Relaxed surfaces of Nd3P2Te (P-3m1)

Miller indices refer to the conventional cell with roughly a = 4.2 Å, c = 10.7 Å. A slab's termination, or an adsorbate's site, needn't be the most stable one. Unless it was free, the lattice is the bulk crystal's, which may come from another functional.

A (11-20) slab (12 Nd, 8 P and 4 Te atoms), relaxed in RPBE:
24
Lattice="7.3996 0 0 0 10.7892 0 0 0 21.9283" pbc="T T F"
Te 0 5.395 7.482
P 4.957 1.712 7.804
P 2.442 9.077 7.804
Nd 2.591 3.243 7.951
Nd 4.809 7.546 7.951
Nd 0 0 8.085
Nd 6.212 3.311 9.747
Nd 1.188 7.478 9.747
Nd 3.7 0 9.875
P 1.276 1.754 9.902
Te 3.7 5.395 9.88
P 6.123 9.035 9.902
P 4.976 1.754 12.026
Te 0 5.395 12.048
P 2.424 9.035 12.026
Nd 0 0 12.054
Nd 2.512 3.311 12.182
Nd 4.887 7.478 12.182
Nd 3.7 0 13.843
Nd 6.29 3.243 13.977
Nd 1.109 7.546 13.977
P 1.257 1.712 14.125
P 6.142 9.077 14.125
Te 3.7 5.395 14.446

A (11-20) slab with H added as an adsorbate (1 H, 12 Nd, 8 P and 4 Te atoms), relaxed in RPBE with the first 12 atoms held:
25
Lattice="7.3996 0 0 0 10.7892 0 0 0 21.9283" pbc="T T F"
Te 0 5.395 6.232
P 4.957 1.712 6.554
P 2.442 9.077 6.554
Nd 2.591 3.243 6.701
Nd 4.809 7.546 6.701
Nd 0 0 6.835
Nd 6.212 3.311 8.497
Nd 1.188 7.478 8.497
Nd 3.7 0 8.625
Te 3.7 5.395 8.63
P 1.276 1.754 8.652
P 6.123 9.035 8.652
P 4.974 1.761 10.756
Te 7.358 5.371 10.831
P 2.444 9.044 10.815
Nd 0.03 10.779 10.817
Nd 2.493 3.342 10.948
Nd 4.874 7.477 10.956
Nd 1.134 7.503 12.717
Nd 3.811 0.124 12.754
P 1.272 1.7 12.822
P 6.189 9.048 12.832
Nd 6.198 3.078 12.918
Te 3.655 5.431 13.19
H 4.945 1.629 14.023
